Relaxed structures: In0.25Al0.1875Ga0.5625As/Al0.25Ga0.75As on GaAs(001)

Each layer is strained to the substrate's lattice, and an alloy is one quasirandom cell.

A superlattice of the two layers (Al12As48Ga29In7), relaxed in r2SCAN:
96
Lattice="7.9917 0 0 0 7.9917 0 0 0 34.5724" pbc="T T T"
Ga 7.972 4.019 0.719
Ga 4.026 4.02 0.76
In 4.032 7.978 0.777
In 7.961 7.976 0.766
As 1.981 4.086 2.119
As 6.024 4 2.217
As 1.996 7.888 2.338
As 6.001 0.006 2.449
In 1.971 2.054 3.728
Al 6.022 2.059 3.74
Ga 1.974 5.927 3.732
Al 6.016 5.94 3.733
As 3.995 5.878 5.102
As 4.09 2.105 5.187
As 7.99 5.97 5.202
As 7.9 2.001 5.289
In 4.007 7.967 6.644
Ga 4.005 4.012 6.651
Ga 7.981 4.006 6.659
Ga 7.981 7.964 6.671
As 1.998 3.995 8.05
As 5.991 4.001 8.066
As 1.913 7.99 8.177
As 6.081 7.981 8.198
Ga 1.98 2.046 9.531
Al 6.009 2.043 9.53
Ga 1.98 5.945 9.526
Ga 6.005 5.941 9.52
As 3.998 2.087 10.923
As 4.005 5.908 10.903
As 7.976 5.888 10.935
As 7.987 2.108 10.959
Ga 4.008 4.012 12.43
In 4.017 7.981 12.449
Ga 7.977 4.014 12.469
In 7.967 7.98 12.452
As 2.006 4.082 13.841
As 5.982 3.997 13.919
As 1.997 7.892 14.026
As 5.991 0.009 14.118
In 1.997 2.042 15.437
Al 5.989 2.047 15.432
Ga 2.001 5.939 15.433
Al 5.99 5.953 15.418
As 7.984 5.964 16.847
As 4.091 2.022 16.946
As 7.888 2.02 16.943
As 4.002 5.964 16.854
Ga 4.009 4.015 18.331
Ga 7.975 4.016 18.327
Ga 4.013 7.97 18.284
Al 7.978 7.969 18.274
As 1.996 4 19.72
As 1.995 7.988 19.681
As 5.999 7.968 19.718
As 5.993 4.018 19.753
Al 1.999 1.99 21.108
Ga 5.992 1.991 21.125
Al 1.999 6.003 21.116
Ga 5.992 6.001 21.161
As 0.005 1.995 22.53
As 3.99 1.996 22.531
As 0.01 5.998 22.543
As 3.985 5.997 22.545
Ga -0.001 0.002 23.95
Ga 0 3.996 23.949
Ga 3.996 3.996 23.95
Ga 3.996 0.002 23.951
As 1.997 0.005 25.357
As 5.994 0.002 25.356
As 1.999 3.994 25.364
As 5.994 3.996 25.363
Al 1.996 1.995 26.766
Ga 5.994 1.995 26.771
Ga 1.997 6 26.764
Ga 5.995 5.999 26.769
As 0.004 1.984 28.177
As 3.992 1.986 28.172
As 0.001 6.01 28.182
As 3.995 6.007 28.178
Al 0.005 0.006 29.615
Ga 3.997 0.004 29.612
Ga 0.004 3.995 29.56
Ga 3.994 3.994 29.559
As 2.001 0.006 31.044
As 5.995 0.011 31.027
As 2.001 3.996 30.972
As 5.993 3.99 30.952
Al 2.006 2.034 32.423
Ga 5.99 2.037 32.418
Al 2.006 5.964 32.412
Ga 5.99 5.961 32.378
As 0.001 2.083 33.818
As 4 2.093 33.838
As 4.018 5.908 33.798
As 7.975 5.915 33.777
